Relaxed point defects in Mn3CoSi4 (R3)

Each is one defect in a periodic cell, named by the atoms that it adds and removes. Nearby atoms may have rearranged, and its site needn't be the most stable one. Unless it was free, the lattice is the bulk crystal's, which may come from another functional.

One Mn vacancy (Co9Mn26Si36, net moment 53.3 μB), relaxed in r2SCAN:
71
Lattice="3.197 -5.5374 7.7901 -6.394 0 7.7901 -3.197 -5.5374 -7.7901" pbc="T T T"
Si -3.208 -5.538 -6.008
Co -3.207 -5.514 -3.767
Mn -1.609 -7.461 -2.603
Mn -5.686 -5.972 -2.599
Mn -2.312 -3.146 -2.606
Si -1.656 -5.347 -1.786
Si -4.17 -4.305 -1.817
Si -3.732 -7.044 -1.686
Mn -4.749 -5.632 0.022
Mn -2.512 -4.143 0.019
Si -1.697 -8.896 0.725
Si -4.041 -7.862 0.735
Si -6.975 -5.218 0.731
Si -0.619 -5.223 0.748
Si -4.796 -3.449 0.746
Si -1.005 -2.449 0.742
Co 0.021 -7.399 1.403
Co -6.378 -7.403 1.467
Co -3.183 -1.848 1.457
Si -3.138 -5.701 1.71
Mn -2.326 -10.545 2.596
Mn -4.78 -9.356 2.583
Mn -2.487 -7.832 2.597
Mn -5.493 -5.018 2.595
Mn 0.862 -4.978 2.597
Mn -7.947 -3.82 2.585
Mn -1.568 -3.84 2.596
Mn -5.708 -2.285 2.593
Mn 0.685 -2.276 2.585
Si -0.585 -8.859 3.322
Si -1.035 -6.165 3.298
Si -4.752 -7.188 3.363
Si -7.402 -6.139 3.363
Si -3.779 -3.335 3.351
Si -1.599 -1.629 3.372
Co -3.211 -5.521 4.022
Si -3.204 -9.219 4.369
Si -6.394 -3.708 4.379
Si 0.014 -3.652 4.412
Mn -5.477 -8.708 5.202
Mn -1.561 -7.493 5.196
Mn -5.728 -6.005 5.193
Mn 0.678 -5.97 5.187
Mn -2.328 -3.14 5.209
Mn -4.758 -1.96 5.195
Si -4.817 -10.828 5.938
Si -3.792 -7.059 5.949
Si -1.624 -5.296 5.944
Si -4.204 -4.301 5.946
Si 2.163 -4.196 5.931
Si -6.976 -1.473 5.944
Co -3.176 -9.251 6.632
Co -6.404 -3.701 6.611
Co -0.03 -3.7 6.681
Si -6.471 -7.417 6.949
Si -0.008 -7.393 6.996
Si -3.185 -1.816 7.004
Mn -5.735 -9.657 7.788
Mn -2.327 -6.829 7.787
Mn -4.795 -5.678 7.781
Mn 1.633 -5.626 7.777
Mn -2.5 -4.086 7.802
Mn -5.519 -1.307 7.783
Si -4.179 -8.001 8.539
Si -0.591 -5.184 8.545
Si -4.823 -3.461 8.538
Si -3.206 -5.531 9.575
Si -4.818 -7.142 11.124
Si -1.009 -6.129 11.139
Si -3.785 -3.321 11.179
Co -3.216 -5.545 11.823

One Co vacancy (Co8Mn27Si36, net moment 55.1 μB), relaxed in r2SCAN:
71
Lattice="3.197 -5.5374 7.7901 -6.394 0 7.7901 -3.197 -5.5374 -7.7901" pbc="T T T"
Si -3.197 -5.537 -5.806
Mn -1.568 -7.487 -2.606
Mn -5.7 -5.973 -2.606
Mn -2.323 -3.152 -2.606
Si -3.779 -7.06 -1.858
Si -1.587 -5.28 -1.858
Si -4.225 -4.272 -1.858
Mn -2.309 -6.835 -0.014
Mn -4.765 -5.658 -0.014
Mn -2.517 -4.119 -0.014
Si -1.638 -9.008 0.775
Si -4.196 -7.989 0.752
Si -6.982 -5.152 0.775
Si -0.575 -5.176 0.752
Si -4.821 -3.447 0.752
Si -0.971 -2.452 0.775
Co -6.39 -7.364 1.403
Co -0.019 -7.39 1.403
Co -3.182 -1.859 1.403
Si -3.197 -5.537 1.781
Mn -2.306 -10.563 2.609
Mn -4.777 -9.314 2.601
Mn -2.529 -7.821 2.603
Mn -5.509 -4.974 2.603
Mn 0.864 -5.017 2.601
Mn -7.994 -3.796 2.609
Mn -1.553 -3.817 2.603
Mn -5.678 -2.281 2.601
Mn 0.71 -2.253 2.609
Si -0.592 -8.995 3.303
Si -4.845 -7.14 3.328
Si -0.985 -6.163 3.328
Si -7.494 -6.065 3.303
Si -3.761 -3.309 3.328
Si -1.505 -1.552 3.303
Co -3.197 -5.537 4.026
Si -3.179 -9.258 4.371
Si -6.428 -3.693 4.371
Si 0.016 -3.662 4.371
Mn -5.52 -8.671 5.175
Mn -1.581 -7.5 5.167
Mn -5.704 -5.955 5.167
Mn 0.679 -5.982 5.175
Mn -2.305 -3.157 5.167
Mn -4.75 -1.959 5.175
Si -4.811 -10.832 5.948
Si -3.788 -7.019 5.944
Si -1.618 -5.308 5.944
Si -4.185 -4.284 5.944
Si 2.195 -4.287 5.948
Si -6.976 -1.492 5.948
Co -3.213 -9.214 6.64
Co -6.373 -3.685 6.64
Co -0.005 -3.713 6.64
Si -6.379 -7.371 6.961
Si -0.018 -7.376 6.961
Si -3.194 -1.865 6.961
Mn -5.73 -9.674 7.807
Mn -2.334 -6.826 7.792
Mn 1.652 -5.663 7.807
Mn -4.745 -5.641 7.792
Mn -2.513 -4.145 7.792
Mn -5.513 -1.275 7.807
Si -4.197 -7.98 8.583
Si -0.581 -5.182 8.583
Si -4.813 -3.45 8.583
Si -3.197 -5.537 9.625
Si -4.767 -7.144 11.116
Si -1.021 -6.094 11.116
Si -3.804 -3.374 11.116
Co -3.197 -5.537 11.893

One Si vacancy (Co9Mn27Si35, net moment 60.2 μB), relaxed in r2SCAN:
71
Lattice="3.197 -5.5374 7.7901 -6.394 0 7.7901 -3.197 -5.5374 -7.7901" pbc="T T T"
Si -3.218 -5.503 -5.964
Co -3.165 -5.637 -3.716
Mn -1.553 -7.517 -2.605
Mn -5.719 -5.989 -2.604
Mn -2.33 -3.13 -2.637
Si -3.778 -7.047 -1.852
Si -1.628 -5.31 -1.859
Si -4.206 -4.306 -1.945
Mn -2.316 -6.844 0.002
Mn -4.749 -5.648 -0.026
Mn -2.53 -4.12 -0.03
Si -0.588 -5.156 0.739
Si -4.822 -3.45 0.74
Si -1.013 -2.44 0.749
Si -1.524 -8.987 0.846
Si -4.183 -7.995 0.761
Si -6.972 -5.175 0.76
Co -6.392 -7.381 1.423
Co 0.016 -7.305 1.385
Co -3.203 -1.845 1.458
Si -3.191 -5.511 1.782
Mn -2.286 -10.513 2.614
Mn -4.76 -9.338 2.605
Mn -2.507 -7.79 2.601
Mn -5.501 -4.998 2.584
Mn 0.88 -4.969 2.586
Mn -8.033 -3.809 2.588
Mn -1.556 -3.819 2.592
Mn -5.717 -2.294 2.599
Mn 0.68 -2.287 2.59
Si -4.82 -7.142 3.343
Si -0.945 -6.203 3.348
Si -7.38 -6.137 3.346
Si -3.782 -3.342 3.343
Si -1.624 -1.628 3.361
Co -3.192 -5.541 4.036
Si -3.148 -9.232 4.388
Si -6.412 -3.712 4.365
Si -0.002 -3.707 4.398
Mn -5.495 -8.687 5.179
Mn -1.588 -7.507 5.216
Mn -5.709 -5.972 5.181
Mn 0.684 -5.975 5.198
Mn -2.326 -3.158 5.194
Mn -4.776 -1.972 5.184
Si -4.813 -10.847 5.948
Si -1.602 -5.294 5.941
Si -4.198 -4.291 5.932
Si -3.789 -7.022 5.955
Si 2.207 -4.289 5.96
Si -6.98 -1.473 5.953
Co -3.211 -9.237 6.647
Co -6.403 -3.688 6.622
Co 0.017 -3.692 6.655
Si -6.389 -7.379 6.963
Si 0.001 -7.376 6.99
Si -3.207 -1.847 6.972
Mn -5.697 -9.656 7.79
Mn -2.312 -6.826 7.789
Mn -4.755 -5.632 7.78
Mn 1.626 -5.643 7.801
Mn -2.513 -4.124 7.785
Mn -5.527 -1.286 7.805
Si -4.198 -7.963 8.548
Si -4.818 -3.445 8.533
Si -0.58 -5.17 8.562
Si -3.196 -5.535 9.591
Si -4.869 -7.142 11.106
Si -1.014 -6.119 11.139
Si -3.772 -3.35 11.128
Co -3.215 -5.55 11.844
